Relaxed structures: Fdd2 Ba3P4(010) on P21/c La2SiO5(10-1)

3 cells of Ba3P4(010) on 2 of La2SiO5(10-1), with [10-3] along [111]; the film is strained by +4.4% and +1.2% in the plane and −2.3% along its normal. The learned potential PET-MAD placed the film on the substrate, for up to three pairs of terminations. DFT then relaxed up to 6 Å on each side of the interface, with the rest of the substrate held and the rest of the film rigid, and the same atoms of each slab alone.

The interface (45 Ba, 48 La, 120 O, 60 P and 24 Si atoms), relaxed in r2SCAN+rVV10:
297
Lattice="7.5015 9.6815 0 -7.5015 9.6815 0 0 0 53.76" pbc="T T F"
O 0.63 5.784 6.739
O 0.63 15.466 6.739
O -3.568 12.009 7.014
O 3.933 12.009 7.014
O -4.736 9.475 7.166
O 2.765 9.475 7.166
O -1.836 4.455 7.291
O -1.836 14.136 7.291
O -0.925 9.468 7.393
O 6.577 9.468 7.393
La 2.704 4.431 7.58
La 2.704 14.112 7.58
La 0.912 8.067 7.66
La 0.912 17.749 7.66
Si -0.514 5.23 7.78
Si -0.514 14.911 7.78
Si -4.394 10.903 7.873
Si 3.107 10.903 7.873
La -1.313 2.09 8.056
La -2.766 8.185 8.074
La 4.736 8.185 8.074
La -1.313 11.771 8.056
O -4.616 6.65 8.36
O 2.886 6.65 8.36
O -5.667 11.678 8.475
O 1.835 11.678 8.475
O -0.928 6.587 8.631
O -0.928 16.269 8.631
O 0.354 4.16 8.686
O 0.355 13.841 8.686
O -3.24 10.451 8.992
O 4.261 10.451 8.992
O 3.221 4.271 9.861
O 3.221 13.953 9.861
O -0.315 0.875 10.161
O 0.989 8.155 10.159
O -0.315 10.556 10.161
O 0.989 17.836 10.159
O -1.887 2.994 10.328
O -1.887 12.675 10.328
O -2.798 7.979 10.417
O 4.704 7.979 10.417
La 1.105 2.954 10.672
La 1.105 12.635 10.672
La -4.694 6.578 10.804
La 2.807 6.578 10.804
Si -6.937 9.488 11.025
Si 0.565 9.488 11.025
Si -3.17 13.412 10.953
Si 4.332 13.412 10.953
La -0.928 6.623 11.163
La -0.928 16.304 11.163
La -2.6 10.259 11.295
La 4.902 10.259 11.295
O 0.968 5.253 11.57
O 0.968 14.934 11.57
O -5.661 10.227 11.655
O 1.84 10.227 11.655
O -2.757 5.077 11.785
O -2.757 14.759 11.785
O -4.032 12.355 11.855
O 3.47 12.355 11.855
O -0.531 8.917 12.114
O -0.531 18.598 12.114
O 0.531 2.815 13.051
O 0.531 12.496 13.051
O -3.47 9.059 13.31
O 4.032 9.059 13.31
O -4.744 6.654 13.38
O 2.757 6.654 13.38
O -1.856 11.175 13.515
O 5.646 11.175 13.515
O -0.948 6.493 13.597
O -0.948 16.174 13.597
La -4.905 11.18 13.885
La 2.596 11.18 13.885
La 0.935 5.102 13.998
La 0.935 14.784 13.998
Si -0.585 2.261 14.131
Si -0.585 11.942 14.131
Si -4.335 8.004 14.218
Si 3.166 8.004 14.218
La -2.816 5.163 14.351
La -2.816 14.844 14.351
La -1.155 8.767 14.464
La 6.347 8.767 14.464
O 2.802 3.772 14.752
O -5.607 8.772 14.834
O 1.895 8.772 14.834
O 2.802 13.454 14.752
O 0.281 1.207 15.039
O -0.994 3.611 14.969
O 0.281 10.888 15.039
O -0.994 13.292 14.969
O -3.22 7.45 15.298
O 4.281 7.45 15.298
O -4.281 11.03 16.235
O 3.22 11.03 16.235
O -0.281 7.592 16.494
O -0.281 17.274 16.494
O 0.994 5.188 16.564
O 0.994 14.87 16.564
O -1.895 9.708 16.7
O 5.607 9.708 16.7
O -2.802 5.026 16.782
O -2.802 14.708 16.782
La -6.347 9.714 17.07
La 1.155 9.714 17.07
La 2.816 3.636 17.183
La 2.816 13.317 17.183
Si -3.166 10.476 17.316
Si 4.335 10.476 17.316
Si 0.585 6.538 17.402
Si 0.585 16.219 17.402
La -0.935 3.696 17.535
La -0.935 13.378 17.535
La -2.596 7.3 17.648
La 4.905 7.3 17.648
O 0.948 2.306 17.936
O 0.948 11.987 17.936
O -5.646 7.306 18.018
O 1.856 7.306 18.018
O -4.032 9.422 18.224
O 3.47 9.422 18.224
O -2.757 11.826 18.154
O 4.744 11.826 18.154
O -0.531 5.984 18.483
O -0.531 15.665 18.483
O -6.971 9.563 19.42
O 0.531 9.563 19.42
O -3.548 6.117 19.688
O 4.089 6.09 19.739
O -1.917 8.241 19.803
O 2.735 13.378 19.764
O 2.84 3.704 19.853
O 5.66 8.225 19.912
O -0.986 3.592 19.965
O -0.901 13.226 20.004
La 2.634 8.153 20.276
La -4.925 8.286 20.257
La 0.963 11.768 20.344
La 0.9 2.216 20.402
Si -0.615 8.947 20.424
Si 6.915 9.035 20.518
Si 3.068 14.751 20.581
Si 3.262 5.046 20.703
La -1.281 5.855 20.803
La -2.785 11.934 20.781
La 4.736 11.896 20.776
La -1.064 15.509 20.825
O 2.968 10.35 21.135
O 0.251 7.769 21.153
O -4.756 10.65 21.2
O 1.786 15.52 21.169
O 1.972 5.802 21.286
O -1.063 10.243 21.319
O 6.535 10.395 21.324
O 0.3 17.653 21.394
O -3.34 4.567 21.715
O -3.09 14.214 21.781
O -4.309 8.218 22.551
O 1.003 11.712 22.684
O -0.615 4.8 22.839
O 3.417 7.764 22.819
O 0.699 2.439 23.111
O -1.748 7.414 23.147
O 0.104 14.18 23.131
O 4.766 11.759 23.217
O -1.573 16.304 23.161
La 1.017 6.88 23.328
O -2.75 11.825 23.288
La 1.095 16.557 23.442
O 1.009 9.118 23.465
La 2.978 10.197 23.47
La -4.842 10.567 23.556
Si -3.222 7.753 23.705
Si 4.646 7.385 23.845
La -0.96 10.125 23.793
Si 0.845 12.878 23.789
Si 0.225 3.824 23.859
La -2.967 4.295 24.003
La -2.084 13.949 24.175
O -6.558 9.027 24.28
O 1.46 4.712 24.391
O -4.031 6.524 24.429
O 2.343 12.993 24.438
O 5.048 8.809 24.54
La 6.637 10.595 24.493
O -3.147 9.102 24.672
O -0.239 12.256 24.872
O -0.925 3.485 25.011
O 4.187 6.297 25.002
P 0.744 8.496 26.321
P 0.757 15.268 26.436
P 1.333 1.891 26.525
Ba 2.251 5.464 26.636
Ba -5.042 8.398 26.576
Ba 1.811 12.061 26.79
Ba -1.696 16.984 27.196
P 5.033 10.622 27.57
P -0.115 0.633 27.654
Ba -1.05 3.867 27.806
P -2.498 13.759 27.872
P -0.304 13.975 27.886
P -2.371 7.088 28.019
P -0.148 7.274 27.964
Ba -1.317 10.278 28.051
P 4.03 11.94 29.105
Ba 2.582 8.817 29.208
P 3.946 5.515 29.277
Ba -4.846 11.963 29.307
Ba 2.509 15.293 29.262
P -3.482 8.552 29.355
P 0.239 3.789 30.847
Ba 6.328 10.358 30.764
P 0.259 10.321 30.864
Ba -1.186 13.756 30.881
P 0.23 16.793 30.938
Ba -1.121 7.104 30.97
P 1.353 2.441 32.219
P 1.353 8.896 32.219
P 1.353 15.35 32.219
Ba 2.462 5.584 32.306
Ba -5.039 8.812 32.306
Ba 2.462 12.039 32.306
P -3.858 5.644 32.355
P 3.643 8.871 32.355
P -3.858 12.098 32.355
Ba -1.377 3.938 33.694
P -2.757 7.058 33.684
P 4.744 10.285 33.684
Ba -1.376 10.393 33.694
P -2.757 13.512 33.684
Ba -1.377 16.847 33.694
P 0.988 5.449 35.346
P -6.514 8.676 35.346
Ba 2.381 8.783 35.34
P 0.988 11.903 35.346
Ba -5.121 12.01 35.34
Ba 2.381 15.237 35.34
P -0.11 4.032 36.672
Ba -1.289 7.2 36.734
Ba 6.213 10.428 36.734
P -0.111 10.487 36.672
Ba -1.289 13.655 36.734
P -0.11 16.941 36.672
P -2.4 4.054 36.815
P 5.101 7.281 36.815
P -2.4 10.508 36.815
P -3.514 5.462 38.148
Ba 2.611 5.585 38.139
P 3.987 8.689 38.148
Ba -4.89 8.812 38.139
P -3.514 11.916 38.148
Ba 2.611 12.04 38.139
P 0.236 0.621 39.791
Ba -1.136 3.971 39.791
P 0.236 7.075 39.791
Ba -1.136 10.425 39.791
P 0.236 13.53 39.791
Ba -1.136 16.88 39.791
P 1.353 5.669 41.119
P -6.148 8.896 41.119
P 1.353 12.123 41.119
Ba 2.462 8.812 41.206
Ba -5.039 12.039 41.206
Ba 2.462 15.266 41.206
P 3.643 5.644 41.255
P -3.858 8.871 41.255
P 3.643 12.098 41.255
P -2.774 3.828 42.597
P 4.728 7.055 42.597
Ba -1.369 7.183 42.633
P -2.774 10.283 42.597
Ba 6.133 10.411 42.633
Ba -1.369 13.638 42.633
Ba 2.31 5.52 44.22
Ba -5.192 8.748 44.22
Ba 2.31 11.975 44.22
P 1.004 2.212 44.337
P 1.004 8.666 44.337
P 1.004 15.12 44.337
Ba -1.397 3.905 45.493
Ba -1.397 10.359 45.493
Ba -1.397 16.814 45.493
P -2.417 7.287 45.712
P 5.085 10.514 45.712
P -2.417 13.742 45.712
P -0.127 0.826 45.752
P -0.127 7.281 45.752
P -0.127 13.735 45.752
P 3.876 5.406 47.015
P -3.625 8.633 47.015
Ba 2.714 8.665 46.991
Ba -4.788 11.893 46.991
P 3.876 11.86 47.015
Ba 2.714 15.12 46.991

The strained slab of Fdd2 Ba3P4(010) alone (45 Ba and 60 P atoms), relaxed in r2SCAN+rVV10:
105
Lattice="7.5015 9.6815 0 -7.5015 9.6815 0 0 0 33.6" pbc="T T F"
P 1.104 2.193 6.536
Ba 2.28 5.417 6.518
Ba -5.221 8.645 6.519
P 1.105 8.647 6.536
Ba 2.28 11.871 6.518
P 1.105 15.101 6.535
P -0.071 0.829 7.845
P -2.368 7.241 7.804
P -0.071 7.283 7.846
P 5.134 10.467 7.803
P -2.368 13.694 7.803
P -0.07 13.738 7.846
Ba -1.122 3.899 8.045
Ba -1.122 10.354 8.045
Ba -1.122 16.807 8.044
P 3.973 5.412 9.186
P -3.528 8.639 9.187
P 3.973 11.866 9.186
Ba 2.669 8.746 9.312
Ba -4.833 11.974 9.312
Ba 2.669 15.201 9.312
Ba -1.162 7.205 10.902
Ba 6.34 10.432 10.901
Ba -1.162 13.659 10.901
P 0.265 3.838 10.951
P 0.265 10.293 10.951
P 0.265 16.747 10.951
P 1.374 2.437 12.281
P 1.374 8.891 12.281
P 1.374 15.345 12.281
P -3.837 5.639 12.417
Ba 2.483 5.58 12.368
Ba -5.018 8.807 12.368
P 3.664 8.866 12.417
Ba 2.483 12.034 12.368
P -3.837 12.093 12.417
P -2.736 7.053 13.746
P 4.765 10.28 13.746
P -2.736 13.507 13.746
Ba -1.355 3.934 13.756
Ba -1.355 10.388 13.756
Ba -1.355 16.842 13.756
P 1.009 5.444 15.409
P -6.493 8.671 15.409
Ba 2.402 8.778 15.403
P 1.009 11.899 15.409
Ba -5.099 12.005 15.403
Ba 2.402 15.232 15.403
P -0.089 4.028 16.735
P -0.089 10.482 16.735
P -0.089 16.936 16.735
Ba -1.268 7.196 16.797
Ba 6.234 10.423 16.797
Ba -1.268 13.65 16.797
P -2.379 4.049 16.877
P 5.122 7.276 16.877
P -2.379 10.504 16.877
P -3.493 5.457 18.211
Ba 2.632 5.58 18.201
P 4.008 8.684 18.211
Ba -4.869 8.808 18.201
P -3.493 11.911 18.211
Ba 2.632 12.035 18.201
P 0.257 0.616 19.853
Ba -1.115 3.967 19.853
P 0.257 7.071 19.853
Ba -1.115 10.421 19.853
P 0.257 13.525 19.853
Ba -1.115 16.875 19.853
P 1.374 5.664 21.182
P -6.127 8.891 21.182
P 1.374 12.118 21.182
P 3.664 5.639 21.318
Ba 2.483 8.807 21.268
P -3.837 8.866 21.318
Ba -5.018 12.034 21.268
P 3.664 12.093 21.318
Ba 2.483 15.261 21.268
P -2.753 3.823 22.66
P 4.749 7.051 22.66
Ba -1.348 7.179 22.696
P -2.753 10.278 22.66
Ba 6.154 10.406 22.696
Ba -1.348 13.633 22.696
Ba 2.331 5.516 24.282
Ba -5.171 8.743 24.282
Ba 2.331 11.97 24.282
P 1.025 2.207 24.399
P 1.025 8.662 24.399
P 1.025 15.116 24.399
Ba -1.376 3.901 25.556
Ba -1.376 10.355 25.556
Ba -1.376 16.809 25.556
P -0.105 0.822 25.815
P -2.396 7.283 25.774
P -0.105 7.276 25.815
P 5.106 10.51 25.774
P -2.396 13.737 25.774
P -0.105 13.73 25.815
P 3.897 5.401 27.077
P -3.604 8.628 27.077
Ba 2.735 8.661 27.054
Ba -4.767 11.888 27.054
P 3.897 11.855 27.077
Ba 2.735 15.115 27.054
